Relaxed point defects in YIn7O12 (R3)

Each is one defect in a periodic cell, named by the atoms that it adds and removes. Nearby atoms may have rearranged, and its site needn't be the most stable one. Unless it was free, the lattice is the bulk crystal's, which may come from another functional.

Y in place of one O atom (In21O35Y4, charge +4, atomic moments summing to 0.6 μB), loosely relaxed in r2SCAN:
60
Lattice="-8.3096 -4.7975 0 -8.3096 4.7975 0 -2.7699 -1.5992 -9.7671" pbc="T T T"
In -8.338 -4.798 -9.469
In -5.578 0.022 -9.468
In -10.924 0.025 -8.924
O -14.94 -3.082 -8.795
O -17.472 -1.782 -8.687
O -8.924 0.118 -8.68
O -6.258 -1.719 -8.453
O -14.773 0.265 -8.474
O -12.046 -4.507 -8.449
O -9.511 -3.379 -8.403
O -11.812 -1.746 -8.408
O -12.271 1.489 -8.431
Y -13.834 -1.56 -7.654
Y -2.807 -1.516 -7.68
Y -8.302 -1.735 -7.648
In -8.225 1.628 -7.458
In -11.118 -3.211 -6.808
In -5.55 -3.189 -6.848
O -10.112 1.648 -6.134
O -10.296 -5.002 -5.958
O -13.089 -3.015 -5.966
O -15.649 -1.695 -6.034
O -9.965 -1.584 -6.002
O -4.4 -1.635 -5.99
O -13.102 -0.166 -5.973
O -7.518 0.003 -6.037
O -7.461 -2.997 -5.95
In -8.342 -4.754 -5.176
In -11.158 -0.023 -5.177
In -5.534 -0.039 -5.196
In -8.375 1.601 -4.856
In -8.365 -1.66 -4.421
In -13.846 -1.596 -4.425
In -2.863 -1.546 -4.418
O -9.183 -3.433 -3.62
O -11.903 -1.42 -3.614
O -6.417 -1.363 -3.616
O -15.056 -0.047 -3.595
O -4 0.033 -3.614
O -9.377 0.09 -3.63
O -11.893 1.42 -3.621
O -9.178 3.191 -3.607
O -6.629 1.518 -3.544
In -11.11 -3.221 -2.776
In -5.59 -3.175 -2.815
In -11.197 -0.059 -2.061
Y -8.423 1.55 -2.134
In -8.333 -4.723 -2.024
In -5.564 -0.042 -2.029
O -10.219 -1.759 -1.252
O -13.124 0.208 -1.305
O -4.444 1.605 -1.292
O -7.211 -3.129 -1.227
O -4.711 -1.778 -1.188
O -1.976 0.134 -1.19
O -7.408 0.162 -0.896
O -7.673 3.127 -0.923
In -13.887 -1.582 -0.571
In -8.335 -1.628 -0.2
In -2.835 -1.552 -0.199

In in place of one O atom (In22O35Y3, charge +1), loosely relaxed in r2SCAN:
60
Lattice="-8.3096 -4.7975 0 -8.3096 4.7975 0 -2.7699 -1.5992 -9.7671" pbc="T T T"
In -8.359 -4.791 -9.461
In -5.573 -0.037 -9.488
In -13.787 1.296 -9.547
In -10.913 -0.054 -9.381
O -11.965 -4.537 -8.631
O -14.97 -3.257 -8.589
O -9.489 -3.192 -8.644
O -17.361 -1.817 -8.644
O -11.9 -1.742 -8.632
O -9.017 0.163 -8.608
O -6.152 -1.821 -8.45
O -12.123 1.302 -8.285
O -14.946 0.214 -8.187
Y -2.783 -1.599 -7.972
Y -8.227 -1.665 -7.681
Y -13.859 -1.637 -7.641
In -11.074 -3.188 -7.029
In -8.284 1.574 -7.008
In -13.813 1.607 -6.627
O -10.137 -4.971 -6.321
O -4.406 -1.468 -6.211
O -10.252 1.717 -6.229
O -9.948 -1.627 -6.124
O -7.496 -0.16 -6.057
O -12.959 -3.049 -6.047
O -7.457 -2.989 -5.955
O -15.512 -1.695 -5.98
O -13.015 -0.192 -5.968
In -16.586 -0.002 -5.257
In -11.026 -0.024 -5.264
In -5.566 0.02 -5.215
In -2.712 -1.555 -4.985
In -13.813 -1.602 -4.485
In -8.331 -1.595 -4.485
O -9.142 -3.411 -3.686
O -11.876 -1.389 -3.657
O -6.356 -1.39 -3.653
O -9.469 0.032 -3.659
O -11.907 1.592 -3.679
O -3.751 -0.163 -3.575
O -15.009 -0.05 -3.632
O -6.244 1.41 -3.623
O -9.28 3.346 -3.619
In -8.207 1.594 -2.927
In -11.077 -3.173 -2.839
In -5.615 -3.207 -2.823
In -11.066 3.111 -2.266
In -8.29 -4.77 -2.117
In -11.082 -0.034 -2.141
In -5.611 0.013 -2.059
O -10.286 -1.779 -1.265
O -13.01 0.221 -1.251
O -7.602 0.215 -1.27
O -1.924 0.176 -1.256
O -4.41 1.582 -1.26
O -7.204 -3.197 -1.229
O -4.793 -1.731 -1.232
O -7.567 3.004 -1.189
In -13.815 -1.589 -0.403
In -8.357 -1.593 -0.395

In in place of one O atom (In22O35Y3, charge +3), loosely relaxed in r2SCAN:
60
Lattice="-8.3096 -4.7975 0 -8.3096 4.7975 0 -2.7699 -1.5992 -9.7671" pbc="T T T"
In -5.623 -3.16 -9.564
In -8.344 -4.817 -9.433
In -10.947 -0.049 -9.395
In -5.556 0.054 -9.435
O -11.937 -4.532 -8.605
O -14.992 -3.203 -8.572
O -9.461 -3.208 -8.611
O -17.376 -1.822 -8.64
O -11.871 -1.755 -8.62
O -9.059 0.189 -8.587
O -12.217 1.336 -8.416
O -6.2 -1.646 -8.313
O -14.872 0.269 -8.28
Y -11.106 3.178 -7.959
Y -13.84 -1.59 -7.646
Y -8.291 -1.625 -7.614
In -11.072 -3.205 -7.004
In -8.292 1.599 -6.996
In -13.812 1.591 -6.639
O -10.12 -4.979 -6.276
O -4.414 -1.483 -6.193
O -10.282 1.701 -6.229
O -12.963 -3.067 -6.032
O -15.498 -1.673 -5.979
O -9.957 -1.655 -6.032
O -12.998 -0.191 -5.96
O -7.552 -0.129 -5.965
O -7.441 -3 -5.923
In -16.575 -0.011 -5.225
In -11.019 -0.027 -5.21
In -5.583 -0.003 -5.219
In -2.721 -1.556 -4.974
In -13.786 -1.618 -4.488
In -8.33 -1.623 -4.432
O -11.942 1.555 -3.75
O -9.134 -3.452 -3.632
O -11.855 -1.426 -3.62
O -6.342 -1.418 -3.613
O -15.006 -0.088 -3.617
O -9.451 0.029 -3.596
O -6.187 1.386 -3.609
O -9.243 3.262 -3.634
O -3.687 -0.256 -3.511
In -8.138 1.553 -2.921
In -11.081 -3.24 -2.804
In -13.913 1.545 -2.815
In -10.961 2.863 -2.296
In -11.07 -0.099 -2.069
In -16.598 0.001 -2.082
In -5.543 -0.034 -2.041
O -10.234 -1.845 -1.26
O -13.017 0.191 -1.262
O -7.552 0.198 -1.277
O -7.17 -3.208 -1.234
O -4.651 -1.748 -1.162
O -1.93 0.024 -1.151
O -4.383 1.559 -1.232
O -7.566 2.96 -1.236
In -13.829 -1.614 -0.39
In -8.305 -1.599 -0.368

In in place of one O atom (In22O35Y3, charge +5), loosely relaxed in r2SCAN:
60
Lattice="-8.3096 -4.7975 0 -8.3096 4.7975 0 -2.7699 -1.5992 -9.7671" pbc="T T T"
In -5.711 -3.059 -9.475
In -10.889 -0.081 -9.358
In -16.685 -0.042 -9.373
In -5.571 0.116 -9.416
O -17.416 -1.859 -8.659
O -11.927 -4.557 -8.648
O -9.453 -3.184 -8.635
O -15.001 -3.142 -8.594
O -11.875 -1.768 -8.645
O -9.003 0.165 -8.592
O -12.26 1.277 -8.5
O -14.906 0.306 -8.262
O -6.174 -1.541 -8.223
Y -11.15 3.135 -8.007
Y -13.825 -1.556 -7.661
Y -8.285 -1.637 -7.561
In -11.079 -3.24 -7.021
In -8.267 1.593 -7.006
In -13.807 1.587 -6.59
O -10.081 -5.01 -6.318
O -10.288 1.625 -6.274
O -4.371 -1.531 -6.159
O -12.989 -3.071 -6.092
O -15.525 -1.652 -5.98
O -9.937 -1.733 -5.995
O -7.41 -2.976 -5.87
O -12.981 -0.175 -5.939
O -7.567 -0.117 -5.899
In -10.985 -0.091 -5.26
In -16.568 0.024 -5.231
In -5.558 -0.013 -5.236
In -10.942 3.176 -5.039
In -13.825 -1.642 -4.534
In -8.296 -1.62 -4.375
O -11.888 -1.446 -3.704
O -3.718 -0.135 -3.68
O -9.113 -3.476 -3.594
O -6.294 -1.426 -3.56
O -14.998 -0.106 -3.605
O -6.197 1.38 -3.62
O -9.489 0.021 -3.545
O -11.825 1.566 -3.511
O -9.32 3.216 -3.539
In -8.138 1.55 -2.957
In -11.082 -3.201 -2.871
In -13.906 1.518 -2.795
In -2.839 -1.553 -2.408
In -11.162 -0.203 -2.172
In -16.562 -0.019 -2.063
In -5.6 0.013 -2.025
O -10.24 -1.866 -1.293
O -7.594 0.2 -1.294
O -4.351 1.553 -1.257
O -7.136 -3.217 -1.222
O -12.964 0.217 -1.22
O -7.575 2.928 -1.237
O -4.546 -1.701 -1.138
O -1.933 -0.108 -1.136
In -13.829 -1.621 -0.392
In -8.305 -1.607 -0.383

In in place of one O atom (In22O35Y3, charge -1), loosely relaxed in r2SCAN:
60
Lattice="-8.3096 -4.7975 0 -8.3096 4.7975 0 -2.7699 -1.5992 -9.7671" pbc="T T T"
In -11.102 -0.004 -9.489
In -5.574 -0.044 -9.533
In -16.571 -0.031 -9.078
O -12.176 1.713 -8.821
O -6.385 -1.833 -8.72
O -14.561 0.151 -8.649
O -15.019 -3.387 -8.537
O -17.307 -1.874 -8.469
O -11.78 -1.724 -8.468
O -9.212 0.181 -8.55
O -12.186 -4.456 -8.301
O -9.48 -3.311 -8.324
Y -2.719 -1.477 -7.853
Y -13.848 -1.734 -7.701
Y -8.313 -1.585 -7.704
In -13.742 1.635 -7.391
In -8.354 1.538 -6.943
In -11.1 -3.178 -6.807
O -15.546 -1.637 -6.245
O -12.94 0.035 -6.217
O -10.304 1.775 -6.17
O -10.236 -4.982 -6.073
O -7.279 -3.092 -6.062
O -7.498 -0.195 -6.092
O -4.529 -1.715 -6.035
O -9.909 -1.621 -6.033
O -13.019 -2.924 -5.947
In -5.549 0.062 -5.252
In -16.583 -0.096 -5.191
In -11.026 -0.01 -5.249
In -13.806 1.472 -4.601
In -11.021 3.204 -4.558
In -8.326 -1.599 -4.493
In -14.031 -1.519 -4.376
O -6.374 -1.354 -3.782
O -9.138 -3.406 -3.717
O -11.908 -1.407 -3.687
O -9.443 -0.03 -3.672
O -3.911 -0.038 -3.7
O -11.785 1.434 -3.716
O -6.385 1.364 -3.654
O -9.117 3.323 -3.649
In -11.121 -3.195 -2.87
In -8.313 1.533 -2.801
In -6.024 -3.424 -2.1
In -5.569 -0.05 -2.144
In -11.134 -0.031 -2.137
In -16.726 -0.07 -2.03
O -2.074 0.15 -1.329
O -9.963 1.534 -1.267
O -4.452 1.569 -1.29
O -7.453 2.927 -1.267
O -10.269 -1.787 -1.222
O -7.5 0.071 -1.203
O -4.946 -1.816 -1.063
O -12.934 0.128 -0.977
In -11.176 3.127 -0.604
O -7.512 -3.497 -0.449
In -13.857 -1.671 -0.318
In -8.379 -1.594 -0.191

In in place of one O atom (In22O35Y3, charge -3), loosely relaxed in r2SCAN:
60
Lattice="-8.3096 -4.7975 0 -8.3096 4.7975 0 -2.7699 -1.5992 -9.7671" pbc="T T T"
In -8.352 -4.8 -9.49
In -11.113 -0.009 -9.39
In -5.505 -0.027 -9.436
O -17.389 -1.793 -8.553
O -11.888 -1.787 -8.568
O -11.941 -4.561 -8.518
O -9.476 -3.254 -8.497
O -6.215 -1.736 -8.475
O -9.183 0.178 -8.529
O -12.262 1.55 -8.516
O -15.046 -3.484 -8.42
O -14.867 0.47 -8.391
Y -14.034 -1.554 -8.091
Y -8.253 -1.641 -7.722
Y -2.76 -1.59 -7.743
In -11.077 -3.177 -6.959
In -8.336 1.544 -6.95
In -13.823 1.583 -6.88
O -13.067 -3.164 -6.266
O -15.536 -1.578 -6.297
O -12.905 -0.229 -6.307
O -10.208 -4.939 -6.086
O -9.949 -1.586 -6.128
O -7.55 -0.217 -6.058
O -10.256 1.765 -6.135
O -7.445 -3.027 -5.95
O -4.411 -1.603 -6.048
In -5.602 -0.043 -5.255
In -11.061 0.026 -5.232
In -16.551 -0.047 -5.135
In -13.788 -1.746 -4.921
In -2.739 -1.525 -4.567
In -8.393 -1.595 -4.494
O -11.665 -1.462 -3.785
O -6.485 1.296 -3.753
O -9.19 -3.365 -3.656
O -6.434 -1.331 -3.678
O -3.944 0.023 -3.691
O -11.726 1.498 -3.696
O -9.159 3.371 -3.694
O -9.412 0.027 -3.62
In -5.433 -2.933 -2.905
In -11.124 -3.2 -2.777
In -14.238 -0.641 -2.716
In -8.356 1.639 -2.748
In -11.153 -0.001 -2.109
In -5.606 0.087 -2.143
In -8.399 -4.709 -2.009
O -10.285 -1.797 -1.204
O -4.741 -1.688 -1.22
O -1.996 0.143 -1.206
O -7.488 0.19 -1.193
O -4.37 1.458 -1.157
O -10.021 1.567 -1.185
O -7.265 -3.118 -1.058
O -7.739 2.967 -1.097
In -13.792 -1.633 -0.287
In -8.349 -1.54 -0.319
O -12.326 0.189 -0.343
In -11.11 3.174 -0.295

In in place of one O atom (In22O35Y3, charge +2, atomic moments summing to 0.8 μB), loosely relaxed in r2SCAN:
60
Lattice="-8.3096 -4.7975 0 -8.3096 4.7975 0 -2.7699 -1.5992 -9.7671" pbc="T T T"
In -13.82 1.356 -9.573
In -8.367 -4.797 -9.454
In -5.574 -0.022 -9.482
In -10.915 -0.056 -9.383
O -11.965 -4.532 -8.626
O -14.978 -3.251 -8.586
O -9.487 -3.195 -8.634
O -17.37 -1.822 -8.648
O -11.889 -1.744 -8.624
O -9.022 0.168 -8.611
O -6.16 -1.797 -8.435
O -12.15 1.306 -8.329
O -14.925 0.215 -8.226
Y -2.794 -1.603 -7.979
Y -8.237 -1.656 -7.669
Y -13.853 -1.636 -7.642
In -11.071 -3.193 -7.022
In -8.287 1.579 -7.011
In -13.815 1.602 -6.65
O -10.13 -4.978 -6.311
O -4.41 -1.478 -6.209
O -10.264 1.703 -6.24
O -9.946 -1.634 -6.096
O -12.957 -3.052 -6.037
O -7.448 -2.991 -5.951
O -15.515 -1.687 -5.979
O -13.015 -0.186 -5.966
O -7.507 -0.151 -6.034
In -16.584 0.002 -5.251
In -11.028 -0.028 -5.255
In -5.565 0.014 -5.215
In -11.02 3.23 -4.997
In -13.81 -1.601 -4.489
In -8.329 -1.594 -4.478
O -9.139 -3.414 -3.679
O -11.874 -1.386 -3.654
O -11.909 1.592 -3.684
O -6.354 -1.39 -3.643
O -3.733 -0.171 -3.585
O -15.011 -0.054 -3.63
O -9.467 0.047 -3.64
O -6.236 1.41 -3.623
O -9.278 3.32 -3.624
In -8.19 1.594 -2.925
In -11.077 -3.173 -2.837
In -5.616 -3.21 -2.819
In -11.065 3.109 -2.294
In -8.289 -4.769 -2.111
In -11.09 -0.036 -2.127
In -5.606 0.01 -2.052
O -10.279 -1.783 -1.27
O -13.018 0.22 -1.26
O -7.603 0.217 -1.28
O -4.405 1.581 -1.268
O -7.2 -3.191 -1.234
O -4.758 -1.726 -1.218
O -1.927 0.144 -1.239
O -7.572 2.993 -1.214
In -13.818 -1.593 -0.405
In -8.354 -1.59 -0.387

In in place of one O atom (In22O35Y3, charge +4, atomic moments summing to 0.7 μB), loosely relaxed in r2SCAN:
60
Lattice="-8.3096 -4.7975 0 -8.3096 4.7975 0 -2.7699 -1.5992 -9.7671" pbc="T T T"
In -5.652 -3.129 -9.522
In -8.356 -4.824 -9.408
In -10.918 -0.065 -9.376
In -5.565 0.078 -9.427
O -17.392 -1.836 -8.651
O -11.934 -4.544 -8.625
O -14.995 -3.18 -8.58
O -9.458 -3.199 -8.621
O -11.871 -1.761 -8.629
O -9.033 0.18 -8.587
O -12.229 1.31 -8.446
O -6.187 -1.608 -8.279
O -14.885 0.281 -8.272
Y -11.122 3.162 -7.98
Y -13.832 -1.579 -7.653
Y -8.286 -1.632 -7.593
In -11.075 -3.22 -7.011
In -8.282 1.597 -7
In -13.814 1.588 -6.617
O -10.105 -4.994 -6.292
O -4.399 -1.508 -6.174
O -10.286 1.668 -6.249
O -12.975 -3.071 -6.058
O -15.511 -1.663 -5.979
O -9.948 -1.687 -6.017
O -7.431 -2.991 -5.9
O -12.992 -0.182 -5.947
O -7.561 -0.125 -5.936
In -11.005 -0.054 -5.236
In -16.574 0.003 -5.226
In -5.575 -0.008 -5.227
In -10.995 3.21 -5.006
In -13.805 -1.631 -4.51
In -8.317 -1.622 -4.408
O -11.87 -1.44 -3.662
O -9.124 -3.462 -3.613
O -6.322 -1.422 -3.591
O -3.7 -0.207 -3.58
O -15.002 -0.097 -3.611
O -9.472 0.029 -3.567
O -6.195 1.382 -3.616
O -11.883 1.55 -3.635
O -9.276 3.24 -3.594
In -8.139 1.553 -2.931
In -11.081 -3.222 -2.831
In -13.912 1.534 -2.81
In -11.053 3.072 -2.346
In -11.119 -0.148 -2.132
In -16.576 -0.005 -2.072
In -5.569 -0.012 -2.037
O -10.239 -1.852 -1.275
O -7.568 0.2 -1.282
O -7.151 -3.207 -1.23
O -4.601 -1.723 -1.151
O -1.931 -0.033 -1.153
O -12.989 0.206 -1.245
O -4.369 1.558 -1.245
O -7.571 2.948 -1.234
In -13.827 -1.616 -0.39
In -8.308 -1.601 -0.374

In in place of one O atom (In22O35Y3, charge -2, atomic moments summing to 0.8 μB), loosely relaxed in r2SCAN:
60
Lattice="-8.3096 -4.7975 0 -8.3096 4.7975 0 -2.7699 -1.5992 -9.7671" pbc="T T T"
In -8.346 -4.818 -9.501
In -11.118 0.008 -9.42
In -5.504 -0.034 -9.436
O -17.402 -1.8 -8.566
O -11.88 -1.784 -8.594
O -11.938 -4.565 -8.533
O -9.478 -3.266 -8.52
O -6.235 -1.736 -8.471
O -9.208 0.175 -8.524
O -12.261 1.551 -8.527
O -15.055 -3.494 -8.412
O -14.861 0.46 -8.4
Y -14.025 -1.564 -8.113
Y -8.271 -1.647 -7.712
Y -2.77 -1.595 -7.727
In -11.109 -3.161 -6.98
In -8.358 1.523 -6.942
In -13.824 1.582 -6.892
O -15.593 -1.562 -6.351
O -13.096 -3.137 -6.264
O -12.921 -0.23 -6.285
O -10.254 -4.925 -6.083
O -9.975 -1.608 -6.079
O -10.259 1.766 -6.096
O -7.449 -3.024 -5.958
O -4.413 -1.62 -6.028
O -7.55 -0.22 -6.048
In -5.585 -0.041 -5.255
In -16.609 -0.023 -5.218
In -11.085 0.016 -5.198
In -13.923 -1.726 -4.975
In -8.371 -1.599 -4.491
In -2.721 -1.528 -4.538
O -6.455 1.313 -3.754
O -11.793 -1.404 -3.681
O -6.427 -1.313 -3.663
O -3.921 0.031 -3.689
O -11.692 1.505 -3.651
O -9.093 3.414 -3.693
O -9.144 -3.385 -3.629
O -9.414 0.008 -3.615
In -5.446 -2.947 -2.935
In -11.118 -3.182 -2.778
In -8.327 1.634 -2.77
In -14.084 -0.687 -2.664
In -11.06 0.028 -2.069
In -5.583 0.079 -2.133
In -8.415 -4.743 -2.001
O -10.252 -1.808 -1.217
O -4.755 -1.714 -1.224
O -2.01 0.14 -1.213
O -7.486 0.197 -1.207
O -4.364 1.46 -1.154
O -9.979 1.622 -1.196
O -7.268 -3.177 -1.101
O -7.712 3.01 -1.136
O -12.3 0.182 -0.367
In -13.794 -1.649 -0.255
In -8.32 -1.564 -0.333
In -2.819 -1.612 -0.29
